Relaxed surfaces of Bi12NiO20 (I23)

Miller indices refer to the conventional cell with roughly a = 10.2 Å. A slab's termination, or an adsorbate's site, needn't be the most stable one. Unless it was free, the lattice is the bulk crystal's, which may come from another functional.

A (110) slab with H added as an adsorbate (24 Bi, 1 H, 2 Ni and 40 O atoms, net moment 7 μB), relaxed in r2SCAN with the first 34 atoms held:
67
Lattice="8.8138 0 0 -2.9629 8.3009 0 0 0 28.9357" pbc="T T F"
Bi 8.224 0.892 6.258
O 1.309 2.145 6.566
O -2.194 7.797 6.923
O 6.94 4.475 6.965
O 3.913 0.492 7.088
Bi 0.274 3.957 7.416
Bi 2.083 7.03 7.496
O 3.781 8.199 7.566
O 8.019 2.175 8.002
Bi 2.174 0.791 8.108
Bi 6.087 5.865 8.197
O 3.502 5.153 8.276
Bi 5.825 2.276 8.58
O -0.743 6.588 8.782
O 1.05 4.054 9.457
Ni 2.946 4.147 9.61
O 1.802 7.363 9.575
O 3.558 2.467 9.655
O 6.342 4.105 9.653
O 6.467 1.423 10.406
Bi 0.023 6.351 10.701
Bi 3.666 7.547 10.758
Bi 0.061 2.099 10.982
O 3.418 4.961 11.191
O 2.351 0.02 11.309
O 6.564 6.186 11.496
Bi 5.932 4.23 11.778
Bi 3.675 1.439 12.046
O -0.792 3.611 12.129
O 2.301 7.69 12.33
O 8.176 0.543 12.377
O 1.761 2.514 12.402
Bi 2.011 4.585 13.084
Bi -2.251 7.589 13.351
O 3.527 0.599 14.097
O 3.652 3.74 14.056
O 4.703 6.655 14.075
O 6.595 4.593 14.321
Bi 3.038 8.095 14.395
Bi -0.92 2.828 14.615
O 0.687 4.101 14.939
O 2.131 6.395 15.172
O 0.617 0.72 15.256
Bi 4.889 4.874 15.468
Bi 2.893 1.834 15.651
Bi 0.033 6.319 15.729
O 5.022 2.397 16.061
O 7.644 3.105 16.756
O 3.315 0.04 16.85
O 6.972 0.081 16.858
Ni -2.933 8.296 16.851
O 6.456 6.457 17.027
O 0.507 5.7 17.659
Bi 6.132 1.937 17.801
Bi 0.602 3.468 18.123
O 0.748 0.937 18.22
Bi 2.848 6.458 18.185
O 5.122 4.267 18.586
Bi 2.865 0.134 18.92
O 3.36 2.151 18.992
Bi 6.672 5.643 19.016
O 2.041 8.042 19.197
O -1 3.802 19.374
O 2.215 4.758 19.535
O 4.48 6.505 19.819
Bi 3.864 3.769 20.198
H 4.329 7.311 20.328

A (110) slab with CH3 added as an adsorbate (24 Bi, 1 C, 3 H, 2 Ni and 40 O atoms, net moment 7 μB), relaxed in r2SCAN with the first 34 atoms held:
70
Lattice="8.8138 0 0 -2.9629 8.3009 0 0 0 28.9357" pbc="T T F"
Bi 8.224 0.892 6.258
O 1.309 2.145 6.566
O -2.194 7.797 6.923
O 6.94 4.475 6.965
O 3.913 0.492 7.088
Bi 0.274 3.957 7.416
Bi 2.083 7.03 7.496
O 3.781 8.199 7.566
O 8.019 2.175 8.002
Bi 2.174 0.791 8.108
Bi 6.087 5.865 8.197
O 3.502 5.153 8.276
Bi 5.825 2.276 8.58
O -0.743 6.588 8.782
O 1.05 4.054 9.457
Ni 2.946 4.147 9.61
O 1.802 7.363 9.575
O 3.558 2.467 9.655
O 6.342 4.105 9.653
O 6.467 1.423 10.406
Bi 0.023 6.351 10.701
Bi 3.666 7.547 10.758
Bi 0.061 2.099 10.982
O 3.418 4.961 11.191
O 2.351 0.02 11.309
O 6.564 6.186 11.496
Bi 5.932 4.23 11.778
Bi 3.675 1.439 12.046
O -0.792 3.611 12.129
O 2.301 7.69 12.33
O 8.176 0.543 12.377
O 1.761 2.514 12.402
Bi 2.011 4.585 13.084
Bi -2.251 7.589 13.351
O 3.523 0.598 14.098
O 3.654 3.743 14.054
O 4.704 6.658 14.078
O 6.593 4.597 14.321
Bi 3.044 8.101 14.399
Bi -0.923 2.833 14.616
O 0.688 4.102 14.937
O 2.137 6.402 15.181
O 0.617 0.724 15.254
Bi 4.887 4.878 15.469
Bi 2.89 1.838 15.647
Bi 0.043 6.322 15.732
O 5.023 2.392 16.052
O 6.965 0.085 16.833
O 7.641 3.111 16.76
Ni -2.944 8.293 16.841
O 3.293 0.046 16.853
O 6.458 6.462 17.028
O 0.558 5.701 17.653
Bi 6.125 1.932 17.796
Bi 0.596 3.438 18.13
O 0.711 0.948 18.223
Bi 2.811 6.435 18.209
O 5.124 4.241 18.554
Bi 2.839 0.144 18.922
O 3.344 2.155 18.986
Bi 6.658 5.625 19.014
O 2.005 8.023 19.201
O -1.004 3.787 19.379
O 2.209 4.754 19.561
O 4.513 6.395 19.924
Bi 3.881 3.777 20.196
H 7.792 0.084 20.444
C 4.517 7.434 20.89
H 3.519 7.57 21.314
H 5.214 7.192 21.703

A (110) slab (24 Bi, 2 Ni and 40 O atoms, net moment 8 μB), relaxed in r2SCAN with the first 34 atoms held:
66
Lattice="8.8138 0 0 -2.9629 8.3009 0 0 0 28.9357" pbc="T T F"
Bi 8.224 0.892 6.258
O 1.309 2.145 6.566
O -2.194 7.797 6.923
O 6.94 4.475 6.965
O 3.913 0.492 7.088
Bi 0.274 3.957 7.416
Bi 2.083 7.03 7.496
O 3.781 8.199 7.566
O 8.019 2.175 8.002
Bi 2.174 0.791 8.108
Bi 6.087 5.865 8.197
O 3.502 5.153 8.276
Bi 5.825 2.276 8.58
O -0.743 6.588 8.782
O 1.05 4.054 9.457
Ni 2.946 4.147 9.61
O 1.802 7.363 9.575
O 3.558 2.467 9.655
O 6.342 4.105 9.653
O 6.467 1.423 10.406
Bi 0.023 6.351 10.701
Bi 3.666 7.547 10.758
Bi 0.061 2.099 10.982
O 3.418 4.961 11.191
O 2.351 0.02 11.309
O 6.564 6.186 11.496
Bi 5.932 4.23 11.778
Bi 3.675 1.439 12.046
O -0.792 3.611 12.129
O 2.301 7.69 12.33
O 8.176 0.543 12.377
O 1.761 2.514 12.402
Bi 2.011 4.585 13.084
Bi -2.251 7.589 13.351
O 4.696 6.655 14.028
O 3.541 0.605 14.105
O 3.645 3.734 14.062
O 6.588 4.623 14.308
Bi 3.04 8.095 14.388
Bi -0.942 2.86 14.659
O 0.688 4.113 14.938
O 2.15 6.37 15.123
O 0.596 0.74 15.246
Bi 4.877 4.919 15.454
Bi 2.946 1.84 15.678
Bi 0.08 6.307 15.735
O 5.049 2.422 16.033
O 7.016 0.02 16.781
Ni 8.801 0.018 16.826
O 7.619 3.204 16.783
O 3.404 0.023 16.861
O 6.39 6.504 16.976
O 0.559 5.664 17.653
Bi 6.068 2.107 17.859
O 0.751 0.877 18.16
Bi 0.55 3.555 18.239
Bi 2.938 6.467 18.325
O 5.24 4.134 18.436
Bi 2.995 0.175 18.94
O 3.526 2.168 18.873
Bi 6.559 5.743 19.02
O 2.074 8.004 19.346
O -1.046 3.891 19.47
O 2.189 4.706 19.512
O 4.503 6.108 19.866
Bi 3.96 3.898 20.179
